Relaxed surfaces of Pd4Se (P-421c)

Miller indices refer to the conventional cell with roughly a = 5.3 Å, c = 5.7 Å. A slab's termination, or an adsorbate's site, needn't be the most stable one. Unless it was free, the lattice is the bulk crystal's, which may come from another functional.

A (112) slab (40 Pd and 10 Se atoms), relaxed in r2SCAN+rVV10 with the first 16 atoms held:
50
Lattice="7.4207 0 0 0 9.3326 0 0 0 24.2938" pbc="T T F"
Pd 5.949 1.836 10.404
Pd 1.472 6.502 10.404
Se 0 3.432 11.64
Se 0 8.098 11.64
Pd 3.191 1.729 11.834
Pd 4.23 6.395 11.834
Pd 2.238 4.378 12.023
Pd 5.182 9.044 12.023
Pd 0.52 1.12 12.299
Pd 6.901 5.786 12.299
Pd 5.182 3.552 12.654
Pd 2.238 8.218 12.654
Se 3.71 0.482 13.89
Se 3.71 5.148 13.89
Pd 0.52 3.445 14.084
Pd 6.901 8.111 14.084
Se 7.369 4.586 7.043
Se 0.051 9.253 7.043
Pd 4.388 2.966 7.502
Pd 3.033 7.632 7.502
Pd 2.243 0.952 7.582
Pd 5.178 5.619 7.582
Pd 7.052 2.273 7.802
Pd 0.369 6.939 7.802
Pd 5.219 0.058 8.143
Pd 2.202 4.725 8.143
Se 3.74 1.655 9.364
Se 3.681 6.321 9.364
Pd 6.944 4.623 9.521
Pd 0.477 9.289 9.521
Pd 1.504 2.631 9.802
Pd 5.917 7.297 9.802
Pd 4.229 4.063 10.101
Pd 3.192 8.73 10.101
Pd 5.937 1.435 14.186
Pd 1.484 6.102 14.186
Pd 3.185 2.857 14.446
Pd 4.235 7.523 14.446
Pd 1.4 0.753 14.934
Pd 6.02 5.42 14.934
Pd 3.922 0.56 16.313
Pd 5.277 3.072 16.266
Pd 3.498 5.226 16.313
Pd 2.144 7.739 16.266
Se 0.217 2.452 16.423
Se 7.203 7.118 16.423
Pd 6.618 0.19 16.558
Pd 0.803 4.856 16.558
Pd 2.543 2.767 17.023
Pd 4.878 7.434 17.023

A (211) slab (40 Pd and 10 Se atoms), relaxed in r2SCAN+rVV10 with the first 16 atoms held:
50
Lattice="7.7177 0 0 -0.5826 9.3144 0 0 0 24.2584" pbc="T T F"
Pd 3.177 2.074 10.218
Pd 5.829 5.807 10.615
Pd 5.621 1.118 11.526
Pd -0.182 3.584 11.475
Pd 1.598 9.088 11.554
Pd 2.388 5.29 11.857
Pd 4.041 7.521 11.966
Se 0.291 1.255 12.248
Se 0 5.912 12.248
Pd 4.832 3.723 12.27
Pd 6.745 8.21 12.386
Pd 2.261 2.628 12.783
Pd 3.968 0.405 13.643
Pd 5.748 5.909 13.721
Pd 1.47 7.253 13.694
Pd 6.539 2.111 14.025
Pd 7.385 0.633 7.368
Pd 1.688 6.251 7.412
Pd 4.877 7.4 7.423
Se -0.363 7.584 7.649
Pd 2.33 2.266 7.657
Se 0.002 3.031 7.694
Pd 3.925 4.601 7.702
Pd 4.71 0.822 7.957
Pd 6.69 5.264 8.064
Pd 1.623 8.935 8.458
Pd 5.815 2.957 9.325
Pd 1.407 4.294 9.343
Pd 3.313 6.746 9.459
Pd 5.992 8.468 9.689
Pd 0.48 1.456 9.821
Se 3.586 9.104 10.046
Se 3.861 4.395 10.076
Pd 0.607 6.902 10.064
Pd 0.456 4.39 14.208
Pd 3.244 4.988 14.418
Se 3.873 7.401 14.428
Pd 1.25 0.521 14.467
Se 4.158 2.702 14.526
Pd 5.849 8.766 14.996
Pd 2.085 2.757 15.82
Pd 5.715 4.109 15.831
Pd -0.256 6.548 15.879
Pd 2.321 8.258 16.163
Pd 4.591 1.098 16.268
Pd 4.722 6.599 16.494
Pd 7.299 1.777 16.552
Pd 2.22 5.557 16.748
Se 0.008 8.852 16.679
Se 0.242 4.174 16.799

A (310) slab (56 Pd and 14 Se atoms), relaxed in r2SCAN+rVV10 with the first 26 atoms held:
70
Lattice="5.6595 0 0 0 16.5932 0 0 0 26.1157" pbc="T T F"
Pd 0.878 1.549 10.762
Pd 3.708 2.234 11.105
Pd 1.951 4.442 11.144
Pd 1.951 7.173 11.653
Pd 3.708 9.381 11.692
Pd 0.878 10.066 12.035
Pd 4.781 16.4 12.118
Se 0 3.319 12.228
Se 2.83 11.615 12.228
Pd 4.781 6.831 12.338
Pd 0.878 13.164 12.422
Pd 3.708 13.85 12.764
Pd 1.951 16.057 12.803
Pd 1.951 2.195 13.312
Pd 3.708 4.403 13.351
Pd 0.878 5.088 13.694
Pd 4.781 11.422 13.777
Se 2.83 6.637 13.887
Se 0 14.934 13.887
Pd 4.781 1.853 13.998
Pd 0.878 8.186 14.081
Pd 3.708 8.872 14.424
Pd 1.951 11.079 14.462
Pd 1.951 13.811 14.972
Pd 3.708 16.018 15.011
Pd 0.878 0.11 15.353
Se 4.082 13.247 6.702
Pd 2.903 11.519 7.817
Pd 5.305 14.871 7.898
Pd 2.247 14.21 7.969
Pd 0.12 12.134 8.091
Pd 1.564 0.256 8.385
Pd 2.713 2.711 8.701
Pd 5.6 3.011 8.773
Se 2.871 5.082 8.761
Pd 4.523 0.533 9.021
Pd 4.635 9.899 9.014
Pd 0.846 6.316 9.23
Pd 3.652 7.285 9.518
Pd 1.938 9.571 9.452
Pd 1.917 12.319 10.086
Pd 3.805 14.403 10.152
Pd 0.826 14.924 10.331
Se 0.065 8.31 10.433
Pd 4.628 4.812 10.492
Se 2.722 16.518 10.512
Pd 4.803 11.981 10.682
Pd 4.81 6.391 15.426
Se 2.808 1.669 15.54
Se 5.648 9.962 15.617
Pd 0.828 3.214 15.734
Pd 4.7 13.487 15.679
Pd 3.693 3.901 16.04
Pd 1.929 6.092 16.08
Pd 3.666 11.045 16.642
Pd 1.917 8.847 16.685
Pd 0.861 11.855 16.895
Pd 4.744 1.361 17.055
Se 5.636 4.901 17.34
Pd 4.674 8.436 17.263
Se 2.829 13.256 17.343
Pd 0.913 14.848 17.37
Pd 3.757 15.479 17.685
Pd 1.91 1.111 17.79
Pd 1.94 3.84 18.232
Pd 3.656 6.022 18.282
Pd 0.872 6.831 18.514
Pd 4.545 3.349 18.774
Se 0.017 16.575 18.82
Se 2.835 8.237 18.856

A (102) slab (40 Pd and 10 Se atoms), relaxed in r2SCAN+rVV10 with the first 18 atoms held:
50
Lattice="5.2472 0 0 0 11.9232 0 0 0 25.6972" pbc="T T F"
Pd 1.95 3.886 10.784
Pd 1.215 7.506 10.828
Se 0 5.373 10.981
Pd 0.674 1.068 11.085
Pd 3.297 1.407 12.121
Se 2.624 9.025 12.226
Pd 3.839 6.892 12.378
Pd 4.574 10.512 12.422
Pd 4.032 4.073 12.679
Pd 1.408 5.706 13.018
Pd 1.215 2.888 13.319
Pd 1.95 11.191 13.275
Se 0 0.754 13.471
Pd 0.674 8.372 13.576
Pd 3.297 8.712 14.612
Se 2.624 4.407 14.717
Pd 3.839 2.273 14.869
Pd 4.574 5.893 14.913
Se 2.584 6.069 7.083
Pd 3.744 4.063 7.631
Pd 4.47 7.597 7.637
Pd 3.91 1.346 7.693
Pd 3.127 10.463 7.712
Pd 1.208 2.887 7.986
Se 0.141 9.844 8.201
Pd 1.861 8.136 8.267
Pd 1.026 0.189 8.359
Pd 0.707 5.5 8.565
Se 2.565 1.712 9.622
Pd 3.295 6.016 9.634
Pd 4.556 3.146 10.005
Pd 3.813 11.589 10.025
Pd 4.04 8.785 10.152
Pd 1.35 10.259 10.424
Pd 3.974 11.443 15.273
Pd 1.417 0.994 15.546
Pd 1.933 6.633 15.692
Pd 1.19 10.113 15.673
Pd 0.671 3.763 16.063
Se 5.188 8.067 16.076
Pd 3.331 4.279 17.133
Pd 3.649 9.59 17.338
Pd 4.484 1.643 17.43
Se 2.765 11.859 17.496
Pd 3.832 6.892 17.711
Pd 1.287 8.433 18.004
Pd 0.503 11.239 17.986
Pd 1.846 2.183 18.06
Pd 1.12 5.716 18.067
Se 5.208 3.71 18.614

A (210) slab (80 Pd and 20 Se atoms), relaxed in r2SCAN+rVV10:
100
Lattice="11.319 0 0 0 11.7332 0 0 0 26.0132" pbc="T T F"
Se 0.017 11.705 7.246
Pd 10.193 8.417 7.765
Pd 4.514 8.539 7.85
Se 8.34 3.365 8.103
Se 2.886 3.508 8.07
Pd 9.351 1.154 8.195
Pd 3.758 1.287 8.315
Pd 1.935 7.974 8.331
Pd 2.01 10.762 8.345
Pd 0.916 1.91 8.359
Pd 0.888 4.899 8.413
Pd 6.515 4.967 8.406
Pd 7.643 7.929 8.385
Pd 6.495 1.693 8.471
Pd 9.303 5.688 8.543
Pd 7.543 10.71 8.487
Pd 3.64 5.814 8.588
Pd 10.492 10.607 9.217
Pd 4.872 10.779 9.171
Se 5.636 7.037 9.324
Se 11.283 6.962 9.288
Pd 10.321 3.423 9.764
Pd 4.711 3.506 9.841
Pd 1.992 3.276 10.505
Pd 7.635 3.284 10.526
Pd 3.695 8.249 10.547
Pd 9.417 8.219 10.532
Se 2.901 10.537 10.621
Pd 0.957 0.375 10.677
Pd 7.624 6.074 10.743
Pd 0.882 8.923 10.687
Pd 6.481 8.964 10.716
Se 8.491 10.465 10.68
Pd 6.599 0.364 10.787
Pd 1.941 6.043 10.75
Pd 9.384 1.049 10.944
Pd 3.769 1.091 10.995
Pd 4.832 5.848 11.394
Pd 10.486 5.78 11.359
Se 0.039 2.392 11.749
Se 5.722 2.413 11.831
Pd 10.496 10.549 12.23
Pd 4.812 10.574 12.29
Pd 3.71 3.586 12.736
Pd 9.386 3.585 12.727
Pd 1.991 10.295 12.888
Pd 0.904 4.306 13.012
Pd 6.539 4.357 13.031
Se 2.885 5.871 13.009
Se 8.544 5.862 13.004
Pd 0.88 7.376 12.982
Pd 6.564 7.427 13.001
Pd 7.625 10.343 12.951
Pd 1.965 1.39 13.062
Pd 7.65 1.438 13.125
Pd 3.727 8.148 13.286
Pd 9.369 8.147 13.277
Pd 10.472 1.16 13.724
Pd 4.836 1.184 13.783
Se 0.063 9.321 14.182
Se 5.699 9.341 14.264
Pd 10.491 5.886 14.619
Pd 4.827 5.953 14.654
Pd 9.429 10.642 15.018
Pd 3.725 10.684 15.069
Pd 0.94 11.369 15.226
Se 2.832 1.268 15.333
Pd 0.821 2.769 15.297
Pd 6.542 2.81 15.327
Pd 1.964 5.659 15.27
Pd 7.6 5.69 15.263
Pd 6.616 11.358 15.336
Se 8.56 1.196 15.392
Pd 3.757 3.514 15.481
Pd 9.354 3.484 15.466
Pd 1.975 8.45 15.487
Pd 7.652 8.457 15.509
Pd 10.371 8.227 16.172
Pd 4.662 8.311 16.25
Se 11.296 4.696 16.689
Se 5.623 4.771 16.725
Pd 10.531 0.954 16.842
Pd 4.833 1.126 16.796
Pd 9.299 5.919 17.425
Pd 1.884 1.023 17.526
Pd 3.644 6.045 17.47
Pd 0.835 10.041 17.542
Pd 1.983 3.804 17.628
Pd 0.855 6.766 17.607
Pd 6.547 6.834 17.6
Pd 7.669 0.971 17.668
Pd 7.594 3.76 17.682
Pd 6.575 9.823 17.654
Pd 9.418 10.446 17.698
Pd 3.692 10.579 17.818
Se 8.546 8.225 17.943
Se 2.681 8.368 17.91
Pd 10.173 3.194 18.163
Pd 4.534 3.316 18.248
Se 5.677 0.028 18.767

A (201) slab (40 Pd and 10 Se atoms), relaxed in r2SCAN+rVV10 with the first 18 atoms held:
50
Lattice="5.2472 0 0 0 12.4761 0 0 0 25.4745" pbc="T T F"
Pd 3.297 2.642 10.67
Pd 1.215 4.545 10.742
Se 2.624 6.598 10.952
Pd 1.408 11.756 11.194
Pd 4.032 10.246 11.901
Se 0 2.928 12.142
Pd 3.839 4.981 12.352
Pd 0.674 6.884 12.424
Pd 4.574 0.565 12.599
Pd 1.95 1.62 12.875
Pd 3.297 7.776 13.051
Pd 1.215 9.679 13.123
Se 2.624 11.733 13.332
Pd 1.408 4.415 13.574
Pd 4.032 2.904 14.281
Se 0 8.062 14.522
Pd 3.839 10.116 14.732
Pd 0.674 12.019 14.804
Se 5.16 5.204 7.341
Pd 4.089 12.372 7.369
Pd 3.842 7.282 7.786
Pd 0.753 9.081 7.824
Pd 4.559 2.875 8.026
Pd 1.876 3.87 8.148
Se 2.552 1.519 8.328
Pd 3.284 9.923 8.339
Pd 1.323 11.869 8.339
Pd 1.338 6.601 8.779
Pd 4.014 5.133 9.522
Se 5.208 10.352 9.709
Pd 0.747 1.711 10.044
Pd 3.809 12.418 10.017
Pd 4.592 7.938 10.296
Pd 1.912 8.961 10.513
Pd 4.535 5.7 14.961
Pd 1.968 6.723 15.179
Pd 3.371 0.473 15.431
Pd 1.186 2.242 15.457
Se 2.584 4.308 15.766
Pd 1.39 9.528 15.953
Pd 3.962 8.06 16.695
Se 5.176 0.666 17.147
Pd 3.947 2.792 17.136
Pd 0.661 4.738 17.136
Pd 4.5 10.791 17.326
Pd 1.936 11.786 17.448
Pd 3.377 5.58 17.65
Pd 1.218 7.379 17.688
Pd 1.466 2.289 18.105
Se 2.537 9.457 18.134

A (312) slab (64 Pd and 16 Se atoms), relaxed in r2SCAN+rVV10 with the first 30 atoms held:
80
Lattice="9.3326 0 0 -2.4685 11.6649 0 0 0 25.5558" pbc="T T F"
Pd 7.736 4.703 10.843
Pd 3.588 1.426 10.963
Pd 3.896 4.217 11.244
Pd 2.963 6.9 11.259
Pd 6.502 11.023 11.434
Se 1.234 1.249 11.783
Se 5.901 1.249 11.783
Pd 8.254 2.088 11.765
Pd 2.662 10.537 11.835
Pd 7.629 7.562 12.061
Pd 4.786 8.8 12.274
Pd 0.638 5.523 12.395
Pd 0.946 8.313 12.675
Pd 0.013 10.997 12.69
Pd 6.02 3.455 12.866
Se 2.95 5.345 13.215
Se 7.617 5.345 13.215
Pd 5.304 6.184 13.197
Pd 2.18 2.968 13.266
Pd 4.679 11.658 13.492
Pd 4.304 1.231 13.706
Pd 7.02 9.619 13.826
Pd 0.464 0.745 14.107
Pd -0.469 3.428 14.122
Pd 3.07 7.551 14.297
Se 0 9.441 14.646
Se 4.666 9.441 14.646
Pd 2.354 10.28 14.628
Pd -0.77 7.065 14.698
Pd 4.197 4.089 14.924
Se 7.657 0.56 7.407
Pd 3.675 10.271 7.4
Se 2.961 0.573 7.479
Pd -0.345 9.911 7.74
Pd 5.322 1.337 7.769
Pd 4.6 7.165 7.944
Pd 1.871 8.224 8.034
Pd 6.982 5 8.234
Pd 7.354 7.727 8.405
Pd 6.353 10.337 8.411
Pd 3.137 2.794 8.637
Se 0.013 4.678 8.73
Se 4.595 4.787 8.659
Pd 8.482 2.329 8.922
Pd 2.317 5.574 8.935
Pd 1.709 11.005 9.239
Pd 1.362 0.604 9.347
Pd 4.028 9.057 9.702
Pd 6.885 0.162 9.814
Pd 5.888 2.917 9.88
Pd 0.092 6.843 9.976
Se 1.64 8.78 10.346
Pd 5.574 6.372 10.402
Se 6.379 8.752 10.352
Pd -0.637 9.65 10.401
Pd 1.169 3.467 10.575
Pd 6.674 2.124 15.204
Pd 1.388 5.344 15.193
Pd 2.62 0.021 15.553
Pd 6.805 4.914 15.572
Pd 5.906 7.587 15.667
Pd 1.869 2.612 15.911
Se 4.303 1.89 16.078
Pd 5.764 11.032 16.154
Se 8.941 1.708 16.359
Pd 1.222 8.024 16.354
Pd -1.417 9.37 16.631
Pd 5.65 0.041 16.847
Pd 3.585 6.21 16.757
Pd 3.684 9.041 16.863
Pd -0.336 4.078 17.037
Pd -1.133 6.72 17.34
Pd 5.109 3.732 17.528
Se 5.866 6.041 17.645
Pd 1.01 10.361 17.65
Pd 1.071 0.3 17.677
Se 1.216 5.95 17.677
Pd 7.13 2.023 17.905
Pd 2.438 3.924 18.092
Pd 3.529 1.404 18.244

A (110) slab (24 Pd and 6 Se atoms), relaxed in r2SCAN+rVV10 with the first 10 atoms held:
30
Lattice="5.6595 0 0 0 7.4207 0 0 0 24.4586" pbc="T T F"
Pd 4.781 0.52 10.85
Pd 1.951 3.191 10.85
Pd 1.951 0.52 11.616
Pd 4.781 3.191 11.616
Pd 0.878 5.182 12.569
Pd 3.708 5.949 12.569
Se 0 0 13.089
Se 2.83 3.71 13.089
Pd 3.708 1.472 13.608
Pd 0.878 2.238 13.608
Pd 4.556 4.526 7.335
Pd 1.726 6.605 7.335
Pd 1.946 4.056 8.022
Pd 4.776 7.075 8.022
Pd 0.913 1.498 8.821
Pd 3.742 2.212 8.821
Se 2.783 0.001 9.314
Se 5.613 3.709 9.314
Pd 3.664 5.206 9.961
Pd 0.834 5.925 9.961
Pd 4.778 4.226 14.607
Pd 1.948 6.905 14.607
Pd 1.859 4.156 15.309
Pd 4.689 6.975 15.309
Pd 0.917 1.483 16.264
Pd 3.747 2.227 16.264
Se 2.842 0.038 16.951
Se 0.012 3.673 16.951
Pd 3.678 5.125 17.083
Pd 0.849 6.006 17.083

A (103) slab (48 Pd and 12 Se atoms), relaxed in r2SCAN+rVV10 with the first 24 atoms held:
60
Lattice="5.2472 0 0 0 16.7281 0 0 0 24.8049" pbc="T T F"
Pd 0.674 14.37 10.442
Pd 1.95 0.474 10.564
Pd 4.032 5.315 10.691
Pd 3.839 8.147 10.813
Se 0 1.915 10.979
Se 2.624 10.279 10.979
Pd 1.215 4.047 11.146
Pd 1.408 6.879 11.268
Pd 4.574 11.72 11.395
Pd 3.297 14.551 11.517
Pd 0.674 9.432 12.217
Pd 1.95 12.264 12.339
Pd 4.032 0.377 12.466
Pd 3.839 3.209 12.588
Se 2.624 5.341 12.755
Se 0 13.705 12.755
Pd 1.215 15.837 12.921
Pd 1.408 1.941 13.044
Pd 4.574 6.782 13.17
Pd 3.297 9.614 13.292
Pd 0.674 4.495 13.992
Pd 1.95 7.327 14.114
Pd 4.032 12.167 14.241
Pd 3.839 14.999 14.363
Se 2.57 3.313 7.236
Pd 4.061 15.347 7.225
Pd 3.774 1.263 7.492
Se 5.219 11.738 7.456
Pd 1.082 13.926 7.726
Pd 1.301 16.691 7.706
Pd 4.488 4.673 8.016
Pd 3.19 7.491 8.251
Pd 0.742 2.472 8.63
Pd 1.869 5.177 8.738
Pd 3.995 10.199 8.922
Pd 3.792 13.053 8.963
Se 0.071 6.802 9.053
Se 2.615 15.217 9.135
Pd 1.169 8.948 9.386
Pd 1.365 11.735 9.447
Pd 4.577 16.626 9.687
Pd 3.296 2.78 9.766
Se 2.666 0.471 14.598
Pd 1.254 10.872 14.556
Se 5.213 8.788 14.662
Pd 1.486 13.622 14.694
Pd 4.605 1.928 15.037
Pd 3.347 4.814 15.123
Pd 1.964 2.532 15.743
Pd 0.773 16.193 15.755
Pd 3.899 7.37 16.071
Pd 3.856 10.299 16.194
Pd 1.123 6.092 16.314
Se 0.016 3.954 16.39
Pd 1.517 8.825 16.499
Pd 4.75 13.8 16.595
Pd 3.514 16.405 16.711
Pd 1.091 11.617 17.049
Pd 2.121 14.174 17.149
Se 3.387 12.147 17.712

A (210) slab (40 Pd and 10 Se atoms), relaxed in r2SCAN+rVV10 with the first 15 atoms held:
50
Lattice="5.6595 0 0 0 11.7332 0 0 0 25.6256" pbc="T T F"
Pd 1.951 6.081 10.719
Pd 3.708 1.114 10.875
Pd 4.781 5.839 11.446
Se 0 2.347 11.833
Pd 4.781 10.587 12.221
Pd 3.708 3.579 12.792
Pd 1.951 10.345 12.948
Pd 0.878 4.306 13.034
Se 2.83 5.867 13.007
Pd 0.878 7.428 12.979
Pd 1.951 1.388 13.066
Pd 3.708 8.154 13.221
Pd 4.781 1.146 13.792
Se 0 9.387 14.18
Pd 4.781 5.894 14.568
Se 0.018 11.715 7.189
Pd 4.567 8.41 7.743
Pd 3.763 1.245 8.148
Se 2.833 3.496 8.155
Pd 1.953 7.978 8.331
Pd 0.917 1.898 8.374
Pd 0.86 4.942 8.401
Pd 1.919 10.763 8.377
Pd 3.663 5.796 8.548
Pd 4.769 10.635 9.155
Se 5.649 7.009 9.334
Pd 4.696 3.508 9.849
Pd 3.719 8.251 10.493
Pd 1.941 3.302 10.551
Pd 0.901 0.381 10.68
Pd 0.832 8.965 10.693
Se 2.81 10.517 10.669
Pd 3.728 10.68 15.015
Pd 0.794 2.751 15.333
Pd 1.871 5.71 15.261
Pd 0.933 11.394 15.278
Se 2.85 1.239 15.425
Pd 3.646 3.517 15.488
Pd 1.906 8.513 15.503
Pd 4.585 8.268 16.125
Se 5.555 4.736 16.689
Pd 4.826 0.902 16.892
Pd 3.564 6.024 17.409
Pd 1.876 1.038 17.596
Pd 0.728 6.845 17.567
Pd 0.613 10.027 17.554
Pd 1.881 3.81 17.652
Pd 3.452 10.489 17.651
Se 2.63 8.29 17.928
Pd 4.439 3.198 18.135

A (311) slab (56 Pd and 14 Se atoms), relaxed in r2SCAN+rVV10 with the first 27 atoms held:
70
Lattice="7.7177 0 0 2.985 12.6802 0 0 0 25.1214" pbc="T T F"
Pd 9.315 7.59 10.675
Pd 2.261 1.015 10.782
Se 7.718 4.343 10.816
Pd 4.041 5.976 10.813
Pd 5.038 8.92 10.877
Pd 6.953 11.358 11.249
Pd 6.745 6.583 11.345
Se 7.426 8.931 11.612
Pd 6.539 0.294 11.917
Pd 4.249 11.36 12.056
Pd 5.748 4.087 12.267
Se 4.15 0.84 12.408
Pd 8.191 2.473 12.406
Pd 9.396 10.192 12.374
Pd 1.47 5.417 12.47
Pd 3.385 7.855 12.841
Pd 3.177 3.08 12.937
Se 3.859 5.428 13.205
Pd 5.956 9.471 13.509
Pd 8.399 7.857 13.648
Pd 2.18 0.585 13.859
Pd 5.829 6.689 13.966
Se 3.568 10.017 14.001
Pd 7.608 11.651 13.998
Pd 5.621 1.914 14.062
Pd 7.536 4.352 14.434
Pd 10.312 12.257 14.529
Pd 9.499 10.724 7.37
Pd 4.164 9.426 7.476
Se 7.127 11.379 7.534
Pd 0.4 0.344 7.708
Pd 5.881 2.021 7.69
Pd 9.335 7.982 7.845
Pd 1.336 3.136 7.89
Pd 3.162 5.592 8.136
Pd 3.155 0.916 8.166
Se 3.827 3.261 8.173
Pd 6.046 7.282 8.743
Pd 8.273 5.692 8.886
Se 3.683 7.765 9.088
Pd 5.231 11.189 9.121
Pd 5.767 4.508 9.154
Pd 7.549 9.546 9.168
Pd 8.536 12.451 9.273
Pd 7.486 2.142 9.798
Pd 2.612 10.023 9.847
Se 3.243 12.381 10
Pd 2.422 3.775 10.315
Pd 4.774 2.207 10.427
Se 8.014 1.937 14.84
Pd 2.352 6.012 15.009
Pd 4.811 4.317 15.258
Pd 9.209 9.824 15.354
Pd 2.271 3.189 15.605
Pd 4.085 8.167 15.567
Se 7.698 6.525 15.703
Pd 5.106 11.111 15.651
Pd 3.945 0.875 16.065
Pd 6.763 8.787 16.123
Se 7.402 11.144 16.524
Pd 1.183 0.758 16.734
Pd 6.455 2.453 16.693
Pd 5.637 6.303 16.955
Pd 9.437 12.329 17.023
Pd 8.135 4.61 17.106
Pd 9.329 7.719 17.08
Se 4.134 3.027 17.285
Pd 3.261 10.063 17.369
Pd 3.143 5.297 17.469
Se 3.866 7.691 18.006

A (001) slab (48 Pd and 12 Se atoms), relaxed in r2SCAN+rVV10:
60
Lattice="7.4207 0 0 0 7.4207 0 0 0 31.2585" pbc="T T F"
Se 3.71 0 7.126
Pd 4.293 2.158 8.13
Pd 3.127 5.263 8.13
Pd 6.956 1.632 8.185
Pd 0.465 5.789 8.185
Pd 2.204 0.517 8.985
Pd 5.217 6.904 8.985
Pd 1.456 3.258 9.089
Pd 5.964 4.163 9.089
Se 0 0 9.915
Se 3.71 3.71 9.923
Pd 4.218 1.457 10.854
Pd 6.907 2.26 10.869
Pd 0.514 5.16 10.869
Pd 3.202 5.964 10.854
Pd 1.463 0.523 11.886
Pd 2.262 3.205 11.934
Pd 5.159 4.216 11.934
Pd 5.957 6.898 11.886
Se 3.71 0 12.787
Se 0 3.71 12.822
Pd 6.906 1.457 13.67
Pd 4.233 2.238 13.675
Pd 3.187 5.182 13.675
Pd 0.515 5.964 13.67
Pd 2.236 0.527 14.742
Pd 5.185 6.894 14.742
Pd 1.464 3.197 14.767
Pd 5.956 4.224 14.767
Se 0 0 15.629
Se 3.71 3.71 15.629
Pd 4.224 1.464 16.491
Pd 6.894 2.236 16.517
Pd 0.527 5.185 16.517
Pd 3.197 5.956 16.491
Pd 1.457 0.515 17.589
Pd 2.238 3.187 17.583
Pd 5.182 4.233 17.583
Pd 5.964 6.906 17.589
Se 3.71 0 18.436
Se 0 3.71 18.471
Pd 4.216 2.262 19.324
Pd 3.205 5.159 19.324
Pd 6.898 1.463 19.372
Pd 0.523 5.957 19.372
Pd 2.26 0.514 20.39
Pd 1.457 3.202 20.405
Pd 5.964 4.218 20.405
Pd 5.16 6.907 20.39
Se 0 0 21.344
Se 3.71 3.71 21.336
Pd 4.163 1.456 22.17
Pd 3.258 5.964 22.17
Pd 6.904 2.204 22.273
Pd 0.517 5.217 22.273
Pd 1.632 0.465 23.073
Pd 2.158 3.127 23.128
Pd 5.263 4.293 23.128
Pd 5.789 6.956 23.073
Se 0 3.71 24.132

A (100) slab (48 Pd and 12 Se atoms), relaxed in r2SCAN+rVV10:
60
Lattice="7.7177 0 0 0.5826 7.6957 0 0 0 30.0217" pbc="T T F"
Se 3.832 0.062 7.167
Pd 2.164 7.179 7.933
Pd 5.765 3.58 7.975
Pd 3.076 1.981 8.439
Pd 5.674 0.877 8.537
Pd 7.365 5.818 8.513
Pd 1.991 4.556 8.708
Pd 0.376 2.423 9.017
Pd 4.649 6.198 9.015
Se 7.688 0.102 9.64
Se 4.115 3.888 9.659
Pd 2.372 0.248 10.488
Pd 6.556 4.129 10.509
Pd 4.833 1.885 10.974
Pd 1.247 5.736 11.043
Pd 6.41 6.883 11.133
Pd 2.262 2.997 11.169
Pd 7.548 1.47 11.707
Pd 4.001 5.321 11.685
Se 3.878 0.017 12.378
Se 0.323 3.849 12.399
Pd 5.64 3.552 13.082
Pd 2.066 7.421 13.082
Pd 3.188 2.041 13.598
Pd 7.327 5.884 13.591
Pd 5.759 0.843 13.799
Pd 2.203 4.697 13.788
Pd 0.495 2.368 14.336
Pd 4.632 6.225 14.324
Se 0.003 0.003 15.011
Se 4.168 3.865 15.011
Pd 2.399 0.314 15.686
Pd 6.557 4.149 15.697
Pd 4.85 1.842 16.234
Pd 1.275 5.679 16.223
Pd 2.276 3.025 16.423
Pd 6.42 6.862 16.431
Pd 7.556 1.5 16.94
Pd 3.967 5.356 16.94
Se 3.862 0.031 17.623
Se 0.31 3.866 17.644
Pd 5.607 3.588 18.337
Pd 2.035 7.415 18.315
Pd 3.159 2.029 18.853
Pd 7.347 5.872 18.889
Pd 5.814 0.81 18.979
Pd 2.245 4.677 19.048
Pd 0.427 2.347 19.534
Pd 4.612 6.225 19.512
Se 4.187 3.81 20.363
Se 0.682 7.659 20.382
Pd 2.445 0.192 21.005
Pd 6.531 4.168 21.007
Pd 4.693 1.642 21.314
Pd 1.303 5.592 21.485
Pd 6.357 6.905 21.509
Pd 2.208 2.918 21.583
Pd 4.005 5.479 22.047
Pd 7.322 1.616 22.089
Se 0.351 3.816 22.855
